Relaxed structures from a DFT study of Cl on C's site in SiC (F-43m)

They can include metastable forms and reference structures, such as a clean host or a free molecule. Learned potentials proposed many of the starting structures, and made any amorphous part.

A periodic cell (C127ClSi128, charge +2, net moment 1 μB), relaxed in DD-r2SCAN (15.3% exact exchange):
256
Lattice="-8.6887 8.6887 8.6887 8.6887 -8.6887 8.6887 8.6887 8.6887 -8.6887" pbc="T T T"
C 7.602 7.602 -7.603
C 5.432 7.602 -5.432
Si 6.525 6.518 -4.353
Si 8.688 4.347 -4.344
Si 10.86 6.514 -4.344
Si 8.689 8.682 -4.344
C 7.603 3.26 -3.256
C 11.944 3.259 -3.26
C 5.441 5.427 -3.269
C 9.774 5.43 -3.258
C 7.604 7.602 -3.26
C 5.433 9.778 -3.261
Si 4.342 2.174 -2.17
Si 8.687 2.181 -2.163
Si 6.522 4.346 -2.172
Si 10.858 4.345 -2.172
Si 4.381 6.531 -2.209
Si 8.69 6.516 -2.172
Si 6.527 8.696 -2.179
Si 4.351 10.872 -2.179
Si 2.171 13.035 -2.172
C 3.257 1.085 -1.085
C 7.603 1.088 -1.084
C 11.944 1.084 -1.085
C 5.431 3.259 -1.085
C 9.775 3.261 -1.083
C 14.108 3.253 -1.091
C 3.281 5.423 -1.109
C 7.603 5.431 -1.086
C 11.945 5.43 -1.086
C 5.44 7.607 -1.091
C 9.773 7.6 -1.083
C 3.263 9.785 -1.091
C 1.086 11.948 -1.086
C 3.255 14.118 -1.083
C 1.085 16.29 -1.086
Si 2.415 6.76 -0.243
Si 8.688 0 0.002
Si 2.172 2.148 0
Si 15.167 2.135 -0.014
Si 6.522 2.172 0.002
Si 10.858 2.172 0.001
Si 4.368 4.344 0
Si 8.69 4.346 0.002
Si 13.021 4.341 -0.003
Si 6.528 6.52 -0.003
Si 10.858 6.515 0.002
Si -0.001 8.713 0
Si 4.381 8.726 -0.014
Si 2.175 10.873 -0.003
Si 0.001 13.035 0.002
Si 2.17 15.203 0.002
C 3.258 -1.087 1.087
C 1.085 1.082 1.086
C 5.441 1.075 1.083
C 9.774 1.086 1.086
C 14.107 1.075 1.089
C 3.281 3.235 1.079
C 7.603 3.258 1.087
C 11.945 3.258 1.086
Cl 1.086 5.43 1.086
C 5.434 5.43 1.086
C 9.774 5.43 1.086
C 3.281 7.626 1.093
C 7.603 7.603 1.086
C 1.085 9.778 1.086
C 5.441 9.786 1.089
C -1.087 11.948 1.087
C 3.258 11.948 1.086
C 1.085 14.119 1.086
Si 2.175 -0.012 2.176
Si 6.525 -0.009 2.174
Si 10.86 0 2.17
Si 15.204 -0.007 2.171
Si -0.001 2.148 2.173
Si 4.381 2.135 2.187
Si 8.69 2.172 2.172
Si 13.026 2.172 2.171
Si 6.528 4.341 2.176
Si 10.858 4.346 2.171
Si 4.368 6.517 2.173
Si 8.69 6.515 2.171
Si 2.172 8.713 2.173
Si 6.522 8.689 2.171
Si -0.004 10.873 2.176
Si 4.344 10.867 2.171
Si -2.173 13.035 2.172
Si 2.17 13.035 2.171
Si 0.001 15.203 2.171
Si 2.415 4.101 2.416
Si -0.244 6.76 2.416
C 7.602 -3.258 3.257
C 11.946 -3.258 3.257
C 1.086 -1.087 3.259
C 5.432 -1.088 3.258
C 9.774 -1.086 3.257
C -1.086 1.085 3.258
C 3.263 1.076 3.263
C 7.604 1.084 3.258
C 11.946 1.088 3.256
C 1.078 3.235 3.282
C 5.44 3.253 3.263
C 9.773 3.261 3.256
C -1.11 5.423 3.282
C 3.281 5.437 3.282
C 7.603 5.43 3.259
C 1.092 7.626 3.282
C 5.431 7.602 3.258
C 9.775 7.6 3.256
C -1.092 9.785 3.263
C 3.257 9.776 3.258
C 7.603 9.772 3.256
C 1.085 11.948 3.259
C 5.428 11.948 3.256
C -1.084 14.118 3.256
C 3.255 14.12 3.256
Si 6.516 -2.173 4.338
Si 10.863 -2.169 4.333
Si 8.689 0 4.338
Si 13.039 0.007 4.333
Si -2.171 2.174 4.342
Si 10.861 2.181 4.336
Si 8.69 4.345 4.345
Si 13.026 4.346 4.345
Si 6.522 6.515 4.345
Si 10.858 6.516 4.345
Si 4.342 8.687 4.342
Si 8.687 8.68 4.336
Si 2.17 10.867 4.345
Si 6.509 10.854 4.333
Si 4.335 13.032 4.336
Si 4.351 -0.011 4.352
Si 2.186 2.135 4.382
Si 6.527 2.165 4.352
Si -0.001 4.344 4.369
Si 4.381 4.33 4.382
Si -2.21 6.531 4.382
Si 2.172 6.517 4.369
Si -0.015 8.726 4.382
Si -2.18 10.872 4.352
C 11.946 -5.43 5.429
C 5.419 -3.255 5.419
C 9.774 -3.258 5.427
C 3.257 -1.088 5.433
C 7.602 -1.087 5.429
C 11.951 -1.081 5.42
C 1.082 1.075 5.442
C 5.433 1.083 5.434
C 9.771 1.097 5.419
C -1.086 3.259 5.432
C 3.263 3.253 5.441
C 7.604 3.259 5.433
C 11.946 3.26 5.428
C -3.27 5.427 5.442
C 1.085 5.43 5.434
C 5.441 5.433 5.442
C 9.774 5.43 5.431
C -5.433 7.602 5.433
C -1.092 7.607 5.441
C 3.257 7.602 5.432
C 7.603 7.6 5.428
C -3.262 9.778 5.434
C 1.089 9.786 5.442
C 5.426 9.771 5.427
Si 6.479 -4.359 6.479
Si 10.861 -4.345 6.492
Si 4.337 -2.173 6.516
Si 8.687 -2.172 6.492
Si 2.173 -0.009 6.526
Si 6.518 -0.002 6.519
Si 10.875 0.037 6.479
Si 0.001 2.172 6.523
Si 4.351 2.165 6.528
Si 8.689 2.179 6.516
Si -2.173 4.346 6.523
Si 2.175 4.341 6.528
Si 6.525 4.343 6.526
Si -4.354 6.518 6.526
Si -0.004 6.52 6.528
Si 4.344 6.515 6.523
Si 8.688 6.514 6.516
Si -2.18 8.696 6.528
Si 2.17 8.689 6.523
Si 6.509 8.677 6.51
Si 4.332 10.854 6.51
C 9.781 -5.454 7.579
C 7.579 -3.251 7.579
C 5.429 -1.087 7.603
C 9.767 -1.063 7.579
C -1.085 1.088 7.603
C 3.257 1.084 7.605
C 7.602 1.087 7.603
C -3.257 3.26 7.603
C 1.086 3.258 7.604
C 5.432 3.259 7.605
C -1.087 5.431 7.604
C 3.258 5.43 7.604
C 7.605 5.431 7.606
C -3.261 7.602 7.605
C 1.085 7.603 7.604
C 5.428 7.6 7.603
C 7.597 9.764 7.598
Si 8.444 -4.588 8.445
Si 6.491 -2.172 8.688
Si 0.002 0 8.689
Si 4.337 0 8.69
Si -2.164 2.181 8.688
Si 2.171 2.172 8.691
Si 6.516 2.179 8.69
Si -4.345 4.347 8.689
Si 0.001 4.346 8.691
Si 4.344 4.345 8.691
Si -2.173 6.516 8.691
Si 2.17 6.515 8.691
Si 6.516 6.514 8.689
Si -4.345 8.682 8.69
Si 4.335 8.68 8.688
Si 8.685 8.677 8.686
C 7.579 -5.454 9.782
C 5.426 -3.258 9.775
C 3.257 -1.086 9.775
C 7.579 -1.063 9.768
C 1.085 1.086 9.775
C 5.419 1.097 9.772
C -1.084 3.261 9.776
C 3.255 3.261 9.774
C -3.259 5.43 9.775
C 1.085 5.43 9.775
C 5.43 5.43 9.775
C -1.084 7.6 9.774
C 3.255 7.6 9.776
Si 6.491 -4.345 10.862
Si 4.332 -2.169 10.864
Si 2.169 0 10.861
Si 6.478 0.037 10.876
Si 0 2.172 10.859
Si 4.335 2.181 10.862
Si -2.173 4.345 10.859
Si 2.17 4.346 10.859
Si -4.345 6.514 10.861
Si 0.001 6.515 10.859
Si 4.344 6.516 10.859
C 5.429 -5.43 11.947
C 3.257 -3.258 11.947
C 3.255 1.088 11.947
C 1.085 3.258 11.946
C 5.428 3.26 11.947
C 5.419 -1.081 11.952
Si 4.332 0.007 13.04
Si 2.17 2.172 13.027
Si -0.004 4.341 13.022
Si 4.344 4.346 13.027
C 1.089 1.075 14.108
C -1.092 3.253 14.109
Si 2.17 -0.007 15.205
Si -0.015 2.135 15.168

A periodic cell (C127ClSi128, charge +1), relaxed in DD-r2SCAN (15.3% exact exchange):
256
Lattice="-8.6887 8.6887 8.6887 8.6887 -8.6887 8.6887 8.6887 8.6887 -8.6887" pbc="T T T"
C 7.605 7.603 -7.602
Si 8.693 6.517 -6.515
Si 6.533 8.685 -6.52
C 5.456 7.577 -5.44
Si 6.547 6.486 -4.328
Si 4.599 8.433 -4.089
C 3.258 3.257 -3.258
C 11.946 3.258 -3.259
C 5.435 5.416 -3.253
C 9.777 5.428 -3.259
C 7.616 7.597 -3.253
C 3.248 7.577 -3.232
C 5.456 9.785 -3.232
C 3.268 11.973 -3.232
Si 4.343 2.171 -2.172
Si 2.173 4.339 -2.172
Si 6.522 4.333 -2.166
Si 10.862 4.344 -2.177
Si 8.699 6.51 -2.166
Si 2.168 8.685 -2.155
Si 4.347 10.865 -2.155
Si 4.36 6.486 -2.141
Si 6.546 8.672 -2.141
Si 2.155 13.064 -2.141
C 3.258 1.086 -1.086
C 11.946 1.086 -1.086
C 1.088 3.258 -1.088
C 5.429 3.255 -1.083
C 9.774 3.258 -1.089
C 3.256 5.42 -1.075
C 7.605 5.427 -1.082
C 1.085 7.603 -1.083
C 5.435 7.597 -1.072
C 3.258 9.775 -1.086
C 1.08 11.952 -1.072
Si 0.005 0.002 0
Si 4.342 0 0
Si 2.173 2.172 0
Si 6.511 2.171 0
Si 10.856 2.176 -0.017
Si 4.345 4.336 0.008
Si 8.691 4.341 0.004
Si 0.01 4.35 -0.006
Si 2.173 6.517 0.005
Si 6.522 6.51 0.011
Si 0 8.69 0.005
Si 4.346 8.686 0.009
Si 2.169 10.864 0.009
Si 6.516 10.859 0.005
Si -0.007 13.039 0.011
Si 4.342 13.033 0.005
C 3.258 -1.083 1.089
C 1.086 1.086 1.087
C 5.429 1.086 1.087
C 9.748 1.096 1.061
C 14.144 1.076 1.061
C -1.073 3.263 1.081
C 3.257 3.255 1.089
C 7.599 3.258 1.086
C 11.936 3.284 1.061
C 1.088 5.433 1.087
C 5.429 5.428 1.089
C 9.774 5.434 1.086
C -1.084 7.605 1.087
C 3.258 7.603 1.087
C 7.605 7.603 1.089
C 1.086 9.775 1.087
C 5.429 9.775 1.087
C -1.089 11.946 1.089
C 3.257 11.946 1.087
C 1.086 14.122 1.089
Si 10.605 -0.255 1.917
Si 13.287 2.427 1.918
Si 4.342 -2.172 2.173
Si 2.173 0.001 2.174
Si 6.507 -0.003 2.17
Si 0.008 2.175 2.17
Si 4.342 2.171 2.174
Si 8.671 2.176 2.169
Si 2.173 4.344 2.173
Si 6.511 4.344 2.174
Si -2.142 4.375 2.156
Si 10.857 4.361 2.169
Si 0.007 6.525 2.171
Si 4.343 6.517 2.174
Si 8.688 6.522 2.174
Si -2.173 8.69 2.173
Si 2.173 8.69 2.174
Si 6.516 8.689 2.174
Si -0.001 10.861 2.174
Si 4.343 10.86 2.174
Si -2.173 13.028 2.174
Si 2.172 13.033 2.174
C 9.748 3.284 3.249
C 3.258 -3.258 3.258
C 11.946 -3.258 3.258
C 1.086 -1.086 3.259
C 5.429 -1.086 3.258
C 9.748 -1.112 3.268
C -1.086 1.086 3.258
C 3.258 1.086 3.258
C 7.602 1.086 3.258
Cl 11.946 1.086 3.258
C -3.233 3.284 3.268
C 1.086 3.258 3.258
C 5.429 3.258 3.259
C -1.076 5.441 3.26
C 3.258 5.43 3.258
C 7.591 5.441 3.257
C -3.259 7.604 3.258
C 1.089 7.606 3.259
C 5.427 7.606 3.258
C -1.087 9.775 3.258
C 3.258 9.775 3.258
C -3.259 11.946 3.259
C 1.089 11.944 3.258
C 5.427 11.944 3.259
C -1.076 14.108 3.257
Si 4.343 -4.344 4.343
Si 2.173 -2.172 4.344
Si 6.511 -2.172 4.343
Si 10.856 -2.189 4.348
Si 0.008 -0.003 4.347
Si 4.342 0.001 4.343
Si 8.671 -0.004 4.348
Si -2.156 2.176 4.348
Si 2.173 2.171 4.343
Si 6.507 2.175 4.347
Si 0.005 4.344 4.343
Si 4.342 4.344 4.344
Si -4.341 4.361 4.348
Si -2.173 6.522 4.343
Si 2.172 6.517 4.343
Si 6.508 6.525 4.346
Si -0.001 8.689 4.343
Si 4.343 8.69 4.343
Si -2.173 10.86 4.344
Si 2.173 10.86 4.343
Si -4.342 13.024 4.347
Si 0.007 13.025 4.346
Si 8.657 4.375 4.361
Si 10.605 2.427 4.599
C 5.429 -3.256 5.428
C 9.774 -3.261 5.431
C 3.257 -1.083 5.428
C 7.599 -1.086 5.431
C 1.086 1.086 5.43
C 5.429 1.086 5.43
C -1.083 3.258 5.431
C 3.258 3.255 5.428
C 7.588 3.263 5.436
C -3.259 5.434 5.431
C 1.086 5.428 5.428
C 5.427 5.433 5.43
C 9.769 5.444 5.436
C -5.431 7.604 5.43
C -1.089 7.603 5.428
C 3.258 7.603 5.43
C 7.599 7.605 5.43
C -3.262 9.776 5.428
C 1.086 9.775 5.43
C 5.429 9.775 5.43
C -1.084 11.944 5.43
C 9.748 1.076 5.456
Si 6.522 -4.338 6.506
Si 4.345 -2.164 6.509
Si 8.691 -2.169 6.513
Si 2.173 0 6.517
Si 6.511 0.002 6.517
Si 0.005 2.171 6.517
Si 4.342 2.172 6.517
Si 8.657 2.188 6.547
Si -2.176 4.341 6.513
Si 2.17 4.336 6.509
Si 6.505 4.35 6.523
Si -4.347 6.522 6.517
Si -0.007 6.51 6.506
Si 4.342 6.517 6.512
Si 8.682 6.528 6.523
Si -6.517 8.69 6.517
Si -2.181 8.688 6.509
Si 2.169 8.686 6.508
Si 6.516 8.69 6.512
Si -0.001 10.859 6.512
Si 4.346 10.864 6.508
C 5.435 -5.425 7.589
C 7.605 -3.255 7.599
C 3.256 -3.247 7.592
C 1.088 -1.085 7.605
C 5.429 -1.083 7.6
C -1.076 1.087 7.614
C 3.258 1.086 7.603
C 7.591 1.085 7.614
C -3.259 3.258 7.606
C 1.086 3.255 7.6
C 5.427 3.258 7.605
C -5.43 5.441 7.614
C -1.09 5.427 7.599
C 3.259 5.42 7.592
C 7.599 5.434 7.606
C -7.603 7.605 7.605
C -3.262 7.603 7.6
C 1.08 7.597 7.589
C 5.43 7.603 7.6
C -1.097 9.776 7.592
Si 6.547 -6.5 8.658
Si 4.36 -4.314 8.658
Si 2.173 -2.167 8.689
Si 6.522 -2.161 8.683
Si 0.007 -0.001 8.697
Si 4.343 0.001 8.689
Si 2.172 2.171 8.689
Si 6.508 2.173 8.697
Si -0.007 4.333 8.683
Si 4.342 4.339 8.689
Si -6.518 6.525 8.697
Si -2.184 6.51 8.683
Si 2.155 6.486 8.658
Si 6.512 6.52 8.692
Si -0.031 8.672 8.658
Si 4.347 8.685 8.672
C 3.268 7.577 9.749
C 5.435 -3.244 9.77
C 3.258 -1.085 9.775
C 1.089 1.087 9.778
C 5.427 1.085 9.778
C -1.089 3.255 9.776
C 3.257 3.257 9.775
C -3.262 5.428 9.776
C 1.08 5.416 9.77
C 5.43 5.427 9.775
C -1.101 7.597 9.77
Si -0.031 6.486 10.845
Si 4.346 -2.163 10.858
Si 2.173 0.001 10.862
Si -0.001 2.171 10.861
Si 4.343 2.171 10.862
Si -2.181 4.336 10.86
Si 2.169 4.335 10.858
Si 4.347 6.499 10.857
C 3.258 -3.258 11.947
C 1.086 -1.085 11.947
C -1.087 1.086 11.947
C 3.258 1.086 11.947
C 1.086 3.257 11.947
C -1.097 5.42 11.948
Si 2.169 -2.163 13.036
Si -0.001 0.001 13.033
Si 4.343 0.001 13.032
Si -2.173 2.172 13.032
Si 2.173 2.171 13.032
Si -0.001 4.339 13.032
C 1.089 1.085 14.116
C -1.084 3.258 14.116
Si 0.007 2.173 15.197
C -1.076 1.085 16.281

A periodic cell (C127ClSi128, charge +3), relaxed in r2SCAN:
256
Lattice="-8.7134 8.7134 8.7134 8.7134 -8.7134 8.7134 8.7134 8.7134 -8.7134" pbc="T T T"
Si 8.669 6.55 -6.491
C 7.612 5.441 -5.434
C 5.443 7.624 -5.443
Si 4.356 4.36 -4.357
Si 8.713 4.358 -4.349
Si 6.525 6.537 -4.347
C 3.267 3.269 -3.268
C 7.626 3.27 -3.267
C 11.981 3.267 -3.266
C 5.443 5.445 -3.265
C 9.801 5.446 -3.266
C 3.267 7.623 -3.268
C 7.621 7.624 -3.265
C 5.444 9.804 -3.266
Si 4.36 2.194 -2.182
Si 8.723 2.188 -2.18
Si 13.069 2.178 -2.175
Si 2.179 4.36 -2.177
Si 6.535 4.36 -2.178
Si 10.893 4.358 -2.175
Si 4.355 6.532 -2.177
Si 8.712 6.535 -2.175
Si 6.535 8.706 -2.177
Si 4.353 10.859 -2.175
C 3.267 1.097 -1.089
C 7.635 1.101 -1.084
C 11.98 1.089 -1.089
C 1.088 3.269 -1.089
C 5.446 3.269 -1.089
C 9.805 3.27 -1.088
C 3.267 5.446 -1.089
C 7.624 5.446 -1.089
C 1.088 7.623 -1.089
C 5.446 7.623 -1.089
C 3.267 9.795 -1.089
Si 4.353 0.032 -0.003
Si 8.721 0 -0.001
Si 13.066 0.001 0
Si 2.174 2.194 0.004
Si 6.535 2.186 -0.001
Si 10.892 2.178 -0.003
Si -0.001 4.36 0
Si 4.355 4.36 -0.001
Si 8.712 4.357 -0.003
Si 2.179 6.532 -0.001
Si 6.535 6.532 0
Si 4.36 8.698 0.004
Si 2.181 10.86 -0.003
C 3.27 -1.069 1.11
C 16.329 -1.084 1.094
C 1.084 1.097 1.094
C 5.444 1.088 1.088
C 9.802 1.087 1.087
C 14.157 1.092 1.089
C 3.267 3.269 1.09
C 7.621 3.268 1.087
C 11.98 3.267 1.088
C 1.091 5.445 1.087
C 5.443 5.447 1.087
C 9.801 5.445 1.088
C -1.087 7.624 1.087
C 3.267 7.623 1.09
C 7.626 7.622 1.089
C 1.09 9.804 1.088
C 5.45 9.795 1.094
C -1.088 11.983 1.088
C 3.264 11.96 1.11
C 1.068 14.156 1.11
Si 4.353 -2.181 2.211
Si 8.721 -2.18 2.179
Si 13.066 -2.179 2.179
Si 2.163 0.044 2.223
Si 6.533 -0.002 2.177
Si 10.889 -0.01 2.169
Si 15.236 0.009 2.187
Si -0.009 2.191 2.187
Si 4.355 2.186 2.179
Si 8.704 2.17 2.166
Si 13.068 2.178 2.171
Si 2.178 4.36 2.179
Si 6.525 4.355 2.169
Si 10.887 4.353 2.163
Si 0.009 6.537 2.169
Si 4.356 6.532 2.179
Si 8.713 6.534 2.171
Si 2.179 8.706 2.179
Si 6.543 8.701 2.187
Si 4.371 10.848 2.223
Si 0.001 10.893 2.177
Si 2.181 13.073 2.211
C 3.267 -3.267 3.276
C 7.635 -3.263 3.279
C 11.98 -3.267 3.268
C 1.084 -1.084 3.276
C 5.444 -1.091 3.266
C 9.802 -1.091 3.265
C -1.094 1.093 3.272
C 3.272 1.101 3.279
C 7.619 1.085 3.263
C 11.985 1.078 3.256
C -3.27 3.269 3.269
C 1.089 3.27 3.27
C 5.443 3.268 3.265
C 9.797 3.262 3.26
C -1.078 5.441 3.256
C 3.267 5.446 3.268
C 7.612 5.45 3.256
C 1.091 7.624 3.265
C 5.445 7.622 3.27
C -1.085 9.807 3.264
C 3.262 9.791 3.279
C 1.09 11.983 3.267
Si 8.704 -0.012 4.348
Si 10.876 2.134 4.313
Si 6.522 2.17 4.348
Si 8.669 4.341 4.313
Si -2.135 6.55 4.313
Si 0.012 8.722 4.348
Si -2.17 10.904 4.348
Si 4.36 -4.361 4.372
Si 8.723 -4.358 4.367
Si 2.174 -2.174 4.372
Si 6.535 -2.18 4.365
Si 10.892 -2.182 4.356
Si -0.009 0.009 4.369
Si 4.355 0 4.365
Si 13.068 -0.008 4.357
Si -2.18 2.18 4.358
Si 2.176 2.188 4.367
Si 0.007 4.358 4.357
Si 4.353 4.357 4.356
Si 2.181 6.535 4.356
Si 6.527 6.534 4.357
Si 4.358 8.704 4.367
Si 2.179 10.892 4.365
C 7.626 -5.446 5.448
C 5.446 -3.268 5.448
C 9.805 -3.267 5.449
C 3.267 -1.089 5.447
C 7.621 -1.091 5.446
C 1.089 1.092 5.448
C 5.443 1.087 5.446
C 9.797 1.081 5.441
C 11.984 3.247 5.426
C -1.091 3.269 5.448
C 3.268 3.27 5.449
C 7.616 3.262 5.441
C -3.248 5.443 5.426
C 1.09 5.446 5.446
C 5.444 5.445 5.445
C 9.782 5.449 5.426
C -1.082 7.629 5.441
C 3.266 7.622 5.449
C 7.625 7.623 5.448
C -3.263 9.811 5.441
C 1.091 9.805 5.446
C 5.445 9.8 5.448
Si 10.66 4.125 6.303
Si -4.126 6.767 6.303
Si 8.713 -6.527 6.537
Si 6.535 -4.356 6.539
Si 4.355 -2.18 6.538
Si 8.712 -2.182 6.536
Si 2.178 0.001 6.539
Si 6.525 -0.01 6.534
Si 10.887 -0.015 6.531
Si 8.669 2.134 6.52
Si 0.007 2.178 6.537
Si 4.353 2.178 6.536
Si -2.147 4.36 6.538
Si 2.181 4.358 6.537
Si 6.519 4.353 6.531
Si 0.015 6.539 6.531
Si 4.353 6.534 6.537
Si 8.681 6.532 6.538
Si -6.533 8.746 6.538
Si 2.181 8.714 6.536
Si 6.527 8.714 6.537
Si -2.135 8.758 6.52
C 7.612 -7.613 7.62
C 5.443 -5.443 7.624
C 3.267 -3.267 7.624
C 7.624 -3.267 7.624
C 1.091 -1.092 7.624
C 5.443 -1.092 7.625
C -1.078 1.078 7.62
C 3.267 1.089 7.624
C 7.612 1.078 7.629
C -3.248 3.247 7.621
C 9.782 3.247 7.628
C 1.09 3.267 7.625
C 5.444 3.267 7.624
Cl -5.446 5.446 7.624
C -1.082 5.446 7.624
C 3.267 5.446 7.624
C 7.616 5.446 7.624
C -3.248 7.645 7.628
C 1.09 7.625 7.624
C 5.444 7.625 7.625
Si 8.669 -8.669 8.729
Si 6.525 -6.525 8.715
Si 4.355 -4.355 8.711
Si 2.179 -2.18 8.711
Si 6.535 -2.179 8.71
Si 0.009 -0.01 8.715
Si 4.356 0.001 8.71
Si 8.713 -0.008 8.712
Si -2.135 2.134 8.729
Si 2.181 2.178 8.713
Si 6.527 2.178 8.712
Si 0.015 4.353 8.718
Si 4.353 4.358 8.712
Si 8.681 4.36 8.711
Si -2.147 6.532 8.711
Si 2.181 6.534 8.712
Si 6.519 6.539 8.718
Si -4.126 4.125 8.945
Si -6.767 6.767 8.945
C 7.621 -5.444 9.803
C 5.446 -3.267 9.801
C 3.267 -1.089 9.801
C 1.091 1.087 9.803
C 5.445 1.092 9.801
C -1.082 3.262 9.808
C 3.266 3.27 9.8
C -3.248 5.449 9.823
C 1.09 5.445 9.803
C 5.444 5.446 9.803
C -1.091 7.623 9.801
C 3.268 7.622 9.8
Si 6.535 -4.355 10.884
Si 4.36 -2.174 10.877
Si 2.179 0 10.884
Si 6.543 0.009 10.88
Si 0.012 2.17 10.901
Si 4.358 2.188 10.882
Si -2.135 4.341 10.936
Si 2.181 4.357 10.893
Si 6.527 4.358 10.892
C 3.267 -3.267 11.973
C 1.09 -1.091 11.982
C 5.45 -1.084 11.973
C -1.086 1.085 11.985
C 3.262 1.101 11.97
C -3.263 3.262 11.989
C 1.091 3.268 11.984
C 5.445 3.27 11.979
Si 4.353 -4.354 13.038
Si 2.181 -2.181 13.038
Si 4.371 0.044 13.026
Si 0.001 -0.001 13.072
Si -2.17 2.17 13.083
Si 2.179 2.186 13.07
C 3.264 -1.069 14.139
C 1.09 1.088 14.161
C 1.068 -1.069 16.335
